Relaxed point defects in Ge2Li4CdTeS6 (Cc)

Each is one defect in a periodic cell, named by the atoms that it adds and removes. Nearby atoms may have rearranged, and its site needn't be the most stable one. Unless it was free, the lattice is the bulk crystal's, which may come from another functional.

Cd in place of one S atom (Cd5Ge8Li16S23Te4, charge +4), loosely relaxed in r2SCAN+rVV10:
56
Lattice="-8.8337 -3.391 0.0184 0.7112 0 -10.2443 8.8337 -10.173 -0.0184" pbc="T T T"
S 3.845 -7.565 -9.884
Ge 4.457 -5.502 -9.531
Ge -3.931 -2.878 -9.507
S 7.659 -8.835 -9.359
S -1.195 -5.645 -9.349
Te 2.682 -11.323 -8.904
Cd -0.692 -8.156 -8.652
Te 2.428 -4.104 -8.655
Cd -0.718 -1.073 -8.695
S -2.957 -8.771 -7.822
Li 3.168 -8.433 -7.731
S -2.781 -2.249 -7.745
Li -5.756 -5.011 -7.635
Li 6.575 -7.653 -7.369
Li -2.069 -4.484 -7.233
S 1.005 -7.762 -6.854
S 1.02 -0.841 -6.841
Li 1.849 -5.584 -6.255
S 4.897 -8.972 -6.219
S -3.995 -5.55 -6.201
S -0.203 -10.949 -5.945
S -0.107 -4.219 -5.905
Li 1.727 -12.352 -5.681
Li 5.363 -11.265 -5.736
Li -3.524 -7.873 -5.657
Ge 0.335 -2.167 -5.201
Ge 0.244 -8.932 -5.133
S 3.607 -5.811 -4.679
Ge 4.13 -7.926 -4.455
Ge -4.683 -4.551 -4.39
S -5.064 -2.376 -4.431
S -1.433 -1.223 -4.256
S -1.557 -8.006 -4.184
Cd 7.608 -8.816 -4.056
Cd -0.966 -5.535 -4.014
Te 2.091 -9.108 -3.354
Te 2.139 -2.413 -3.33
S 5.565 -8.24 -2.757
S -3.122 -4.777 -2.774
Li -2.868 -2.414 -2.751
Li 2.704 -5.099 -2.629
Li 2.636 -11.726 -2.542
Li -2.7 -9.357 -2.392
Li -0.027 -1.12 -2.098
S 0.453 -12.389 -2.017
S 0.427 -5.611 -1.794
Li -1.707 -6.937 -1.45
S -4.337 -7.824 -1.083
Li 1.265 -7.771 -1.06
S -0.688 -9.195 -0.622
S -1.248 -2.476 -0.592
Li 4.977 -8.778 -0.499
Cd -4.139 -5.339 -0.451
S 3.712 -11.083 -0.397
Ge -0.231 -11.338 -0.23
Ge -0.285 -4.403 -0.063

Cd in place of one S atom (Cd5Ge8Li16S23Te4, charge -2), loosely relaxed in r2SCAN+rVV10:
56
Lattice="-8.8337 -3.391 0.0184 0.7112 0 -10.2443 8.8337 -10.173 -0.0184" pbc="T T T"
Ge 0.556 -4.719 -9.982
S 3.737 -7.591 -9.831
Ge -4.278 -2.534 -9.701
Ge 4.606 -5.561 -9.582
S 7.513 -8.911 -9.519
S -1.811 -5.588 -9.434
Cd -0.81 -1.217 -8.866
Cd -0.891 -7.845 -8.77
Te 3.062 -3.69 -8.753
Te 2.488 -11.329 -8.567
S -2.961 -2.116 -7.854
S -2.806 -9.128 -7.833
Li 3.082 -8.68 -7.829
Li 6.637 -7.965 -7.431
Li -2.269 -4.413 -7.286
S 0.949 -0.934 -7.114
S 0.957 -7.841 -6.966
Li -5.49 -3.987 -6.988
Li 1.786 -5.537 -6.54
Li 1.491 -12.41 -6.156
S 4.804 -9.06 -6.217
S -0.172 -4.266 -6.116
S -4.115 -5.617 -5.984
S -0.369 -11.011 -5.795
Li -3.557 -7.959 -5.844
Li 5.423 -11.398 -5.617
Ge 0.168 -8.931 -5.196
Ge 0.692 -2.247 -5.219
S 3.47 -5.796 -4.815
S -5.321 -2.562 -4.775
Ge 4.086 -7.88 -4.511
S -1.595 -7.955 -4.292
S -1.362 -1.313 -4.196
Ge -4.624 -4.597 -4.1
Cd -0.847 -5.408 -4.046
Cd 7.632 -9.022 -3.861
Te 2.072 -9.164 -3.431
S 5.537 -8.105 -2.825
S -2.861 -4.507 -2.76
Li 2.759 -11.851 -2.693
Li 2.706 -5.018 -2.585
Te -6.32 -5.603 -2.434
Li -2.298 -9.389 -2.31
Li -2.535 -2.26 -2.168
Li 0.091 -1.133 -2.142
S 0.516 -12.33 -1.864
S 0.416 -5.711 -1.847
Li -2.352 -6.46 -1.406
S -4.074 -8.28 -1.231
S 4.443 -11.302 -1.115
Li 1.249 -7.773 -1.133
Li 4.772 -8.932 -0.646
S -0.605 -9.186 -0.523
S -0.786 -2.611 -0.535
Ge -0.196 -11.323 -0.009
Cd -4.933 -5.221 -0.032

Cd in place of one S atom (Cd5Ge8Li16S23Te4, charge +3, atomic moments summing to 0.6 μB), loosely relaxed in r2SCAN+rVV10:
56
Lattice="-8.8337 -3.391 0.0184 0.7112 0 -10.2443 8.8337 -10.173 -0.0184" pbc="T T T"
S 3.899 -7.569 -9.886
Ge -4.078 -2.804 -9.625
Ge 4.503 -5.508 -9.505
S 7.614 -8.84 -9.382
S -1.18 -5.622 -9.37
Te 2.614 -11.444 -8.77
Cd -0.833 -1.094 -8.732
Cd -0.673 -8.114 -8.626
Te 2.478 -4.131 -8.6
S -2.919 -8.788 -7.789
Li 3.17 -8.54 -7.774
S -2.881 -2.247 -7.815
Li -5.765 -4.935 -7.666
Li 6.582 -7.68 -7.393
Li -2.131 -4.445 -7.271
S 0.927 -0.912 -6.875
S 1.03 -7.784 -6.825
S 4.893 -8.959 -6.21
S -4.014 -5.57 -6.213
Li 1.79 -5.582 -6.226
Li 1.647 -12.346 -5.976
S -0.277 -10.934 -5.884
S -0.189 -4.238 -5.874
Li 5.349 -11.28 -5.753
Li -3.515 -7.875 -5.633
Ge 0.267 -2.18 -5.184
Ge 0.238 -8.926 -5.093
S 3.576 -5.785 -4.69
S -5.217 -2.379 -4.65
Ge 4.129 -7.892 -4.458
Ge -4.723 -4.501 -4.444
S -1.488 -1.234 -4.2
S -1.558 -7.985 -4.137
Cd 7.62 -8.836 -3.97
Cd -1.044 -5.493 -3.936
Te 2.127 -2.411 -3.365
Te 2.114 -9.13 -3.339
S 5.56 -8.152 -2.752
S -3.193 -4.661 -2.775
Li 2.7 -11.771 -2.632
Li 2.745 -5.083 -2.602
Li -2.864 -2.297 -2.411
Li -2.587 -9.342 -2.27
Li 0.052 -1.079 -2.11
S 0.494 -12.352 -1.98
S 0.461 -5.631 -1.784
Li -1.728 -6.885 -1.349
S -4.301 -7.783 -1.043
Li 1.304 -7.797 -1.047
S 4.237 -11.306 -0.863
S -0.633 -9.2 -0.557
Li 4.946 -8.946 -0.554
S -1.071 -2.475 -0.59
Cd -4.224 -5.257 -0.414
Ge -0.191 -11.36 -0.144
Ge -0.21 -4.423 -0.036

Cd in place of one S atom (Cd5Ge8Li16S23Te4, charge +1, atomic moments summing to 0.6 μB), loosely relaxed in r2SCAN+rVV10:
56
Lattice="-8.8337 -3.391 0.0184 0.7112 0 -10.2443 8.8337 -10.173 -0.0184" pbc="T T T"
Cd -3.982 -5.388 -10.133
Ge 0.588 -4.537 -10.136
S 3.774 -7.554 -9.895
Ge -4.221 -2.628 -9.819
Ge 4.514 -5.522 -9.523
S 7.541 -8.927 -9.446
S -1.407 -5.588 -9.35
Cd -0.826 -1.172 -8.763
Cd -0.742 -7.986 -8.699
Te 2.545 -11.442 -8.638
Te 2.845 -3.739 -8.649
S -2.977 -2.218 -7.907
S -2.851 -8.99 -7.838
Li 3.141 -8.688 -7.841
Li 6.61 -7.847 -7.426
Li -2.136 -4.39 -7.312
Li -5.325 -3.794 -7.064
S 1.03 -7.817 -6.899
S 1.013 -1.009 -6.941
Li 1.832 -5.554 -6.37
S 4.862 -9.038 -6.219
S -3.954 -5.573 -6.173
Li 1.505 -12.353 -6.131
S -0.172 -4.252 -5.918
S -0.363 -10.965 -5.807
Li -3.514 -7.936 -5.777
Li 5.376 -11.354 -5.73
Ge 0.33 -2.201 -5.219
Ge 0.211 -8.916 -5.148
S -5.29 -2.537 -4.809
S 3.554 -5.806 -4.75
Ge 4.123 -7.908 -4.496
Ge -4.646 -4.604 -4.341
S -1.583 -7.967 -4.236
S -1.422 -1.263 -4.192
Cd -1.071 -5.46 -3.946
Cd 7.663 -8.865 -3.812
Te 2.094 -9.151 -3.382
Te 2.153 -2.507 -3.358
S 5.535 -8.092 -2.765
Li 2.77 -11.795 -2.731
S -3.179 -4.679 -2.669
Li 2.709 -5.221 -2.585
Li -2.533 -9.28 -2.275
Li -2.611 -2.393 -2.251
Li 0.189 -1.104 -2.028
S 0.56 -12.356 -1.888
S 0.382 -5.69 -1.815
Li -2.097 -6.548 -1.335
S 4.486 -11.366 -1.17
S -4.282 -7.849 -1.105
Li 1.196 -7.818 -1.091
S -0.678 -9.245 -0.553
Li 4.821 -9.007 -0.609
S -0.893 -2.531 -0.546
Ge -0.19 -11.371 -0.032

Cd in place of one Te atom (Cd5Ge8Li16S24Te3, charge +2), loosely relaxed in r2SCAN+rVV10:
56
Lattice="-8.8337 -3.391 0.0184 0.7112 0 -10.2443 8.8337 -10.173 -0.0184" pbc="T T T"
Ge 0.859 -11.111 -10.055
S 3.84 -7.928 -9.959
S -4.979 -4.323 -9.853
Ge -3.837 -2.529 -9.756
Ge 4.441 -5.771 -9.714
S 7.828 -8.82 -9.367
S -1.292 -5.481 -9.442
Cd -0.906 -7.948 -8.99
Cd -0.582 -1.069 -8.863
Te 2.448 -4.515 -8.582
Cd 2.544 -9.713 -8.352
S -2.956 -9.083 -7.973
S -2.742 -2.146 -7.948
Li -5.599 -5.278 -7.721
Li 6.698 -7.954 -7.416
Li 3.712 -7.077 -7.289
Li -2.128 -4.437 -7.336
S 0.913 -8.056 -7.063
S 1.072 -1.217 -6.938
S 4.615 -9.174 -6.479
Li 1.436 -5.806 -6.232
S -3.875 -5.657 -6.194
Li 1.593 -12.626 -6.095
Li 5.375 -11.393 -5.785
S -0.311 -11.221 -5.763
Li -3.507 -8.001 -5.831
S -0.33 -4.347 -5.724
Ge 0.181 -9.138 -5.22
Ge 0.263 -2.284 -5.166
S 3.51 -6.021 -5.027
S -5.253 -2.467 -4.833
Ge 4.065 -8.116 -4.564
Ge -4.652 -4.554 -4.472
S -1.58 -8.129 -4.36
S -1.495 -1.234 -4.32
Cd -1.188 -5.678 -3.716
Cd 7.886 -9.014 -3.579
Te 2.053 -9.248 -3.412
Te 2.156 -2.417 -3.397
S 5.574 -8.2 -2.938
Li 2.744 -5.109 -2.875
Li 2.832 -11.901 -2.718
S -3.247 -4.637 -2.733
Li -2.43 -2.381 -2.354
Li -2.514 -9.32 -2.342
S 0.58 -5.646 -1.857
S 0.731 -12.316 -1.655
S -4.375 -8.144 -1.218
Li 1.188 -7.82 -1.164
S 4.549 -11.332 -1.128
Li -7.582 -4.393 -1.142
S -0.687 -9.204 -0.7
Li -3.935 -5.782 -0.714
S -0.634 -2.448 -0.655
Li 5.182 -8.975 -0.626
Ge -0.193 -4.55 -0.098

Cd in place of one Te atom (Cd5Ge8Li16S24Te3, charge +4), loosely relaxed in r2SCAN+rVV10:
56
Lattice="-8.8337 -3.391 0.0184 0.7112 0 -10.2443 8.8337 -10.173 -0.0184" pbc="T T T"
Ge 0.967 -10.821 -10.102
S -5.12 -4.074 -9.962
S 3.899 -7.954 -9.948
S 8.147 -8.934 -9.79
Ge -3.816 -2.393 -9.779
Ge 4.4 -5.777 -9.618
S -1.382 -5.416 -9.439
Cd -1.079 -7.837 -8.846
Cd -0.479 -1.133 -8.835
Te 2.394 -4.542 -8.522
Cd 2.614 -9.553 -8.276
S -2.727 -2.043 -7.973
S -3.022 -9.168 -7.838
Li 6.852 -8.006 -7.77
Li -5.597 -5.257 -7.844
Li -2.143 -4.366 -7.351
Li 3.862 -7.071 -7.059
S 0.848 -8.038 -7.033
S 1.107 -1.212 -6.911
S 4.593 -9.318 -6.416
S -3.881 -5.677 -6.283
Li 1.715 -12.613 -6.181
Li 1.361 -5.826 -6.212
S -0.262 -11.233 -5.983
Li 5.482 -11.501 -5.728
Li -3.676 -8.001 -5.732
S -0.379 -4.348 -5.716
Ge 0.004 -9.162 -5.305
Ge 0.297 -2.319 -5.166
S -5.211 -2.469 -4.83
S 3.211 -6.386 -4.735
Ge -4.624 -4.574 -4.556
Ge 4.117 -8.38 -4.471
S -1.69 -8.177 -4.339
S -1.411 -1.245 -4.24
Cd 7.901 -8.997 -3.861
Cd -1.193 -5.697 -3.702
Te 2.213 -2.459 -3.429
Te 1.765 -9.277 -3.228
S 5.655 -8.291 -2.928
S -3.28 -4.667 -2.763
Li 2.747 -5.114 -2.681
Li -5.66 -2.441 -2.515
Li -2.405 -2.43 -2.353
Li -2.59 -9.341 -2.273
S 1.015 -11.418 -2.229
S 0.561 -5.644 -1.841
S 4.617 -11.271 -1.199
Li -7.704 -4.481 -1.244
S -4.365 -8.133 -1.086
Li 1.101 -7.688 -0.885
Li -4.037 -5.722 -0.705
S -0.664 -2.487 -0.654
S -0.822 -9.014 -0.595
Li 5.236 -8.99 -0.649
Ge -0.234 -4.578 -0.075

Cd in place of one Te atom (Cd5Ge8Li16S24Te3, charge -2), relaxed in r2SCAN+rVV10:
56
Lattice="-8.8337 -3.391 0.0184 0.7112 0 -10.2443 8.8337 -10.173 -0.0184" pbc="T T T"
Ge 0.841 -11.325 -10.112
S 3.881 -7.783 -9.897
S -4.986 -4.294 -9.897
Ge 4.516 -5.69 -9.628
S 7.598 -8.841 -9.539
S -1.205 -5.49 -9.468
Ge -4.513 -2.044 -9.52
Cd -0.731 -7.962 -8.998
Cd -0.854 -1.06 -8.914
Te 2.479 -4.442 -8.531
S -2.842 -8.91 -7.941
S -2.763 -2.228 -7.917
Cd 2.495 -11.014 -7.807
Li -5.68 -5.113 -7.825
Li 3.15 -8.215 -7.659
Li 6.716 -7.804 -7.54
Li -2.161 -4.42 -7.41
S 0.957 -1.069 -6.961
S 0.865 -7.851 -6.934
S 4.942 -8.915 -6.27
Li 1.587 -5.711 -6.208
S -3.953 -5.646 -6.234
Li 5.349 -11.337 -5.952
Li 1.451 -12.563 -5.841
Li -3.48 -7.964 -5.794
S -0.29 -4.328 -5.775
S -0.448 -11.12 -5.729
Ge 0.191 -9.068 -5.195
Ge 0.193 -2.214 -5.223
S 3.522 -5.81 -4.852
S -5.24 -2.458 -4.842
Ge 4.178 -7.888 -4.504
Ge -4.65 -4.534 -4.477
S -1.575 -8.076 -4.27
S -1.61 -1.3 -4.32
Cd -1.08 -5.64 -3.738
Cd 7.671 -9.034 -3.632
Te 2.151 -9.202 -3.474
Te 2.096 -2.341 -3.42
S 5.562 -7.964 -2.768
S -3.196 -4.701 -2.775
Li 2.874 -11.892 -2.673
Li 2.802 -4.956 -2.74
Li -2.443 -9.15 -2.185
Li -2.508 -2.418 -2.243
S 0.643 -12.394 -1.925
S 0.655 -5.64 -1.835
S 4.616 -11.381 -1.191
S -4.326 -7.967 -1.111
Li 1.288 -7.853 -1.141
Li -7.546 -4.345 -1.08
S -0.569 -9.225 -0.691
Li 4.968 -9.105 -0.708
S -0.599 -2.433 -0.668
Li -3.966 -5.556 -0.624
Ge -0.128 -4.505 -0.084

Cd in place of one Te atom (Cd5Ge8Li16S24Te3, charge -4), loosely relaxed in r2SCAN+rVV10:
56
Lattice="-8.8337 -3.391 0.0184 0.7112 0 -10.2443 8.8337 -10.173 -0.0184" pbc="T T T"
Ge 0.799 -11.232 -10.084
S 3.969 -7.723 -9.929
S -5.019 -4.199 -9.791
Ge 4.569 -5.629 -9.665
S 7.568 -8.835 -9.57
S -1.291 -5.35 -9.521
Ge 4.3 -12.122 -9.415
Cd -0.732 -7.839 -9.11
Cd -0.894 -1.015 -8.861
Te 2.533 -4.348 -8.581
S -2.798 -8.877 -7.982
Li -5.672 -5.113 -7.77
S -2.777 -2.205 -7.807
Li 3.226 -7.855 -7.682
Cd 2.401 -10.82 -7.614
Li 6.579 -7.908 -7.522
Li -2.149 -4.419 -7.365
S 0.959 -7.569 -7.349
S 0.937 -1.26 -6.944
Li 1.615 -5.668 -6.256
S 4.727 -8.993 -6.244
S -3.965 -5.657 -6.206
Li 1.372 -12.725 -5.916
S -0.627 -11.566 -5.84
Li 5.346 -11.33 -5.83
Li -3.384 -8.015 -5.75
Ge 0.633 -9.447 -5.655
S -0.314 -4.415 -5.702
Ge 0.144 -2.312 -5.156
S 3.548 -5.844 -4.877
S -5.321 -2.478 -4.825
S -1.415 -8.273 -4.484
Ge 4.101 -7.954 -4.387
Ge -4.667 -4.544 -4.447
S -1.619 -1.38 -4.211
Cd -1.124 -5.963 -3.764
Cd 7.735 -9.027 -3.607
Te 2.088 -2.392 -3.388
Te 2.174 -9.079 -3.167
S 5.643 -7.929 -2.771
Li 2.788 -5.049 -2.758
S -3.164 -4.731 -2.796
Li 2.873 -11.694 -2.633
Li -2.39 -9.084 -2.444
Li -2.468 -2.491 -2.162
S 0.673 -12.383 -1.844
S 0.604 -5.612 -1.8
S -4.325 -7.898 -1.168
S 4.668 -11.455 -1.094
Li -7.507 -4.318 -1.055
Li 1.244 -7.787 -0.977
S -0.655 -9.206 -0.78
Li 4.957 -9.11 -0.814
Li -4.041 -5.458 -0.655
S -0.579 -2.346 -0.622
Ge -0.146 -4.435 -0.064

Cd in place of one Te atom (Cd5Ge8Li16S24Te3, charge +1, atomic moments summing to 0.6 μB), relaxed in r2SCAN+rVV10:
56
Lattice="-8.8337 -3.391 0.0184 0.7112 0 -10.2443 8.8337 -10.173 -0.0184" pbc="T T T"
Ge 0.767 -11.176 -10.185
S 3.866 -7.878 -9.931
Ge 4.475 -5.727 -9.715
S -5.084 -4.083 -9.749
S 7.758 -8.852 -9.444
S -1.246 -5.525 -9.416
Ge -4.326 -2.024 -9.428
Cd -0.817 -7.988 -8.972
Cd -0.685 -1.114 -8.883
Te 2.466 -4.484 -8.563
Cd 2.81 -10.109 -8.462
S -2.908 -9.07 -7.98
S -2.737 -2.128 -7.856
Li -5.653 -5.202 -7.744
Li 6.731 -7.956 -7.448
Li 3.7 -7.233 -7.387
Li -2.187 -4.41 -7.377
S 1.104 -8.265 -7.178
S 0.998 -1.212 -6.924
S 4.749 -9.173 -6.42
Li 1.402 -5.912 -6.332
S -3.918 -5.669 -6.209
Li 1.626 -12.682 -6.035
Li -3.515 -8.012 -5.858
Li 5.436 -11.428 -5.765
S -0.272 -11.271 -5.806
S -0.329 -4.371 -5.747
Ge 0.276 -9.192 -5.286
Ge 0.235 -2.304 -5.152
S 3.471 -6.023 -5.077
S -5.226 -2.48 -4.779
Ge 4.112 -8.085 -4.574
S -1.486 -8.108 -4.492
Ge -4.656 -4.582 -4.462
S -1.527 -1.329 -4.223
Cd 7.81 -9.068 -3.662
Cd -1.145 -5.673 -3.714
Te 2.117 -9.28 -3.445
Te 2.137 -2.413 -3.381
S 5.613 -8.046 -2.94
Li 2.775 -5.088 -2.88
S -3.244 -4.717 -2.73
Li 2.893 -11.927 -2.625
Li -2.501 -9.164 -2.396
Li -2.544 -2.436 -2.198
S 0.684 -12.349 -1.771
S 0.609 -5.67 -1.847
S -4.371 -8.015 -1.185
Li 1.245 -7.849 -1.168
S 4.551 -11.27 -1.057
Li -7.58 -4.376 -1.057
S -0.675 -9.195 -0.755
Li 5.109 -8.965 -0.724
S -0.63 -2.475 -0.653
Li -4.035 -5.543 -0.568
Ge -0.173 -4.561 -0.086

Cd in place of one Te atom (Cd5Ge8Li16S24Te3, charge -3, atomic moments summing to 0.6 μB), loosely relaxed in r2SCAN+rVV10:
56
Lattice="-8.8337 -3.391 0.0184 0.7112 0 -10.2443 8.8337 -10.173 -0.0184" pbc="T T T"
Ge 0.647 -11.22 -10.168
S 3.892 -7.759 -9.912
S -4.957 -4.307 -9.794
Ge 4.497 -5.644 -9.652
S 7.527 -8.846 -9.528
S -1.261 -5.46 -9.428
Ge -4.374 -2.142 -9.401
Cd -0.742 -7.953 -8.981
Cd -0.809 -1.037 -8.883
Te 2.431 -4.527 -8.436
Cd 2.574 -10.934 -8.34
S -2.882 -8.875 -7.947
Li -5.674 -5.288 -7.789
S -2.693 -2.254 -7.834
Li 3.298 -7.605 -7.576
Li 6.64 -7.8 -7.489
Li -2.107 -4.473 -7.301
S 0.978 -7.936 -7.154
S 0.98 -1.263 -6.968
S 4.811 -8.967 -6.288
S -3.984 -5.558 -6.164
Ge 1.508 -9.936 -6.137
Li 1.428 -12.75 -5.995
S -0.385 -11.259 -5.903
Li 5.352 -11.314 -5.873
Li 1.344 -6.018 -5.861
Li -3.425 -7.904 -5.65
S -0.373 -4.38 -5.572
Ge 0.157 -2.274 -5.155
S 3.524 -5.857 -4.928
S -5.351 -2.362 -4.798
Ge 4.113 -7.958 -4.429
Ge -4.703 -4.435 -4.427
S -1.577 -8.137 -4.309
S -1.564 -1.185 -4.282
Cd 7.803 -8.819 -3.704
Cd -1.337 -5.894 -3.581
Te 1.981 -9.008 -3.46
Te 2.09 -2.334 -3.379
S 5.62 -7.972 -2.785
Li 2.745 -5.036 -2.798
S -3.267 -4.491 -2.717
Li 2.793 -11.565 -2.627
Li -2.549 -9.047 -2.412
Li -2.446 -2.281 -2.209
S 0.631 -12.371 -1.811
S 0.587 -5.616 -1.779
S -4.41 -7.912 -1.154
S 4.589 -11.399 -1.052
Li 1.202 -7.808 -1.034
Li -7.5 -4.33 -1.039
S -0.729 -9.204 -0.772
Li 4.921 -9.057 -0.762
Li -3.954 -5.547 -0.64
S -0.568 -2.392 -0.61
Ge -0.145 -4.495 -0.014

Cd in place of one Li atom (Cd5Ge8Li15S24Te4, charge +1), loosely relaxed in r2SCAN+rVV10:
56
Lattice="-8.8337 -3.391 0.0184 0.7112 0 -10.2443 8.8337 -10.173 -0.0184" pbc="T T T"
S 3.923 -7.746 -9.938
S -4.925 -4.374 -9.908
Ge 4.542 -5.666 -9.623
Ge -4.332 -2.292 -9.624
S -1.191 -5.488 -9.454
S 7.65 -8.871 -9.444
Cd -0.757 -7.93 -8.893
Cd -0.697 -1.135 -8.926
Te 2.515 -11.201 -8.519
Te 2.501 -4.436 -8.53
S -2.779 -2.228 -7.974
S -2.842 -8.914 -7.91
Li 3.104 -8.524 -7.861
Li -5.698 -5.185 -7.808
Li 6.751 -7.738 -7.437
Li -2.108 -4.481 -7.396
S 0.949 -7.904 -6.951
S 0.952 -1.14 -6.946
Li 1.6 -12.524 -6.257
S 4.887 -8.871 -6.298
S -3.945 -5.591 -6.253
Li 1.641 -5.738 -6.221
Cd 5.343 -11.306 -5.797
S -0.272 -11.117 -5.768
Li -3.473 -7.929 -5.796
S -0.288 -4.353 -5.754
Ge 0.226 -9.028 -5.19
Ge 0.27 -2.294 -5.193
S 3.565 -5.789 -4.818
S -5.364 -2.476 -4.75
Ge 4.157 -7.857 -4.461
Ge -4.649 -4.575 -4.467
S -1.558 -8.09 -4.281
S -1.472 -1.283 -4.189
Cd 7.779 -8.944 -3.719
Cd -1.088 -5.655 -3.706
Te 2.138 -9.152 -3.424
Te 2.127 -2.373 -3.399
S 5.628 -8.053 -2.799
S -3.197 -4.638 -2.786
Li 2.821 -5.018 -2.69
Li 2.807 -11.763 -2.644
Li -2.508 -9.178 -2.243
Li -2.503 -2.416 -2.186
S 0.648 -12.43 -1.802
S 0.647 -5.647 -1.828
S 4.556 -11.353 -1.11
S -4.288 -7.969 -1.113
Li 1.304 -7.819 -1.097
Li -7.535 -4.437 -1.072
S -0.607 -9.223 -0.667
Li 4.981 -9.014 -0.673
Li -3.853 -5.642 -0.675
S -0.594 -2.453 -0.675
Ge -0.108 -11.289 -0.058
Ge -0.098 -4.532 -0.063

Cd in place of one Ge atom (Cd5Ge7Li16S24Te4, charge -2), loosely relaxed in r2SCAN+rVV10:
56
Lattice="-8.8337 -3.391 0.0184 0.7112 0 -10.2443 8.8337 -10.173 -0.0184" pbc="T T T"
S 3.913 -7.783 -9.906
S -4.979 -4.311 -9.91
Ge -4.303 -2.259 -9.594
Ge 4.527 -5.689 -9.53
S 7.647 -8.83 -9.431
S -1.452 -5.515 -9.29
Cd -0.699 -1.164 -8.962
Cd -0.822 -7.819 -8.853
Te 2.497 -11.181 -8.506
Te 2.614 -4.456 -8.403
S -2.76 -9.084 -7.884
S -2.833 -2.079 -7.922
Li 3.158 -8.525 -7.797
Li -5.646 -5.255 -7.801
Li 6.743 -7.875 -7.354
Li -2.158 -4.362 -7.387
S 0.986 -1.134 -6.956
S 0.966 -7.931 -6.921
Li 1.677 -12.545 -6.221
S 4.898 -9.013 -6.233
Li 1.671 -5.736 -6.204
S -3.895 -5.558 -6.208
Li -3.495 -7.946 -5.915
Li 5.336 -11.344 -5.818
S -0.279 -4.329 -5.803
S -0.235 -11.169 -5.728
Ge 0.23 -9.058 -5.171
Ge 0.25 -2.273 -5.203
S 3.621 -5.826 -4.816
S -5.259 -2.43 -4.777
Ge 4.189 -7.904 -4.482
Ge -4.627 -4.517 -4.443
S -1.597 -8.14 -4.337
S -1.556 -1.303 -4.34
Cd 7.738 -9.066 -3.719
Cd -1.066 -5.671 -3.744
Te 2.165 -9.192 -3.419
Te 2.143 -2.362 -3.402
S 5.643 -8.052 -2.781
Li 2.823 -11.789 -2.71
Li 2.835 -5.054 -2.709
S -3.187 -4.657 -2.749
Li -2.494 -9.162 -2.223
Li -2.488 -2.354 -2.221
S 0.742 -5.803 -2.1
S 0.647 -12.3 -1.831
S 4.498 -11.331 -1.13
S -4.303 -8.033 -1.073
Li 1.328 -7.8 -1.134
Li -7.569 -4.322 -1.11
S -0.643 -2.139 -0.8
Li 4.983 -9.008 -0.654
S -0.608 -9.157 -0.621
Li -3.894 -5.691 -0.598
Cd -0.143 -4.515 -0.148
Ge -0.126 -11.23 -0.04

Cd in place of one Ge atom (Cd5Ge7Li16S24Te4, charge -1, atomic moments summing to 0.6 μB), loosely relaxed in r2SCAN+rVV10:
56
Lattice="-8.8337 -3.391 0.0184 0.7112 0 -10.2443 8.8337 -10.173 -0.0184" pbc="T T T"
S 3.911 -7.773 -9.907
S -4.943 -4.335 -9.929
Ge 4.568 -5.701 -9.551
Ge -4.309 -2.261 -9.592
S 7.635 -8.822 -9.425
S -1.369 -5.522 -9.227
Cd -0.733 -1.152 -8.971
Cd -0.776 -7.877 -8.822
Te 2.495 -11.196 -8.516
Te 2.563 -4.526 -8.431
S -2.78 -9.053 -7.866
S -2.841 -2.093 -7.922
Li 3.172 -8.545 -7.79
Li -5.693 -5.183 -7.825
Li -2.194 -4.358 -7.351
Li 6.74 -7.867 -7.34
S 0.967 -1.134 -6.977
S 0.989 -7.932 -6.909
Li 1.666 -12.547 -6.227
S 4.9 -9.015 -6.224
S -3.963 -5.599 -6.24
Li 1.662 -5.753 -6.132
Li -3.463 -7.95 -5.861
Li 5.326 -11.349 -5.822
S -0.281 -4.326 -5.824
S -0.236 -11.158 -5.722
Ge 0.243 -9.059 -5.159
Ge 0.24 -2.263 -5.213
S 3.639 -5.824 -4.818
S -5.271 -2.441 -4.783
Ge 4.194 -7.91 -4.474
Ge -4.666 -4.535 -4.457
S -1.566 -1.304 -4.353
S -1.572 -8.124 -4.309
Cd -1.057 -5.656 -3.775
Cd 7.737 -9.067 -3.717
Te 2.154 -9.165 -3.39
Te 2.126 -2.379 -3.401
S 5.644 -8.042 -2.774
S -3.182 -4.659 -2.792
Li 2.81 -11.795 -2.71
Li 2.912 -5.036 -2.718
Li -2.528 -2.34 -2.266
Li -2.49 -9.161 -2.217
S 0.794 -5.773 -2.112
S 0.643 -12.321 -1.817
S 4.482 -11.336 -1.131
Li 1.317 -7.793 -1.094
Li -7.553 -4.347 -1.111
S -4.272 -7.983 -1.047
S -0.678 -2.14 -0.825
Li 4.987 -9.018 -0.659
S -0.609 -9.16 -0.62
Li -3.826 -5.637 -0.611
Cd -0.187 -4.494 -0.229
Ge -0.127 -11.241 -0.035
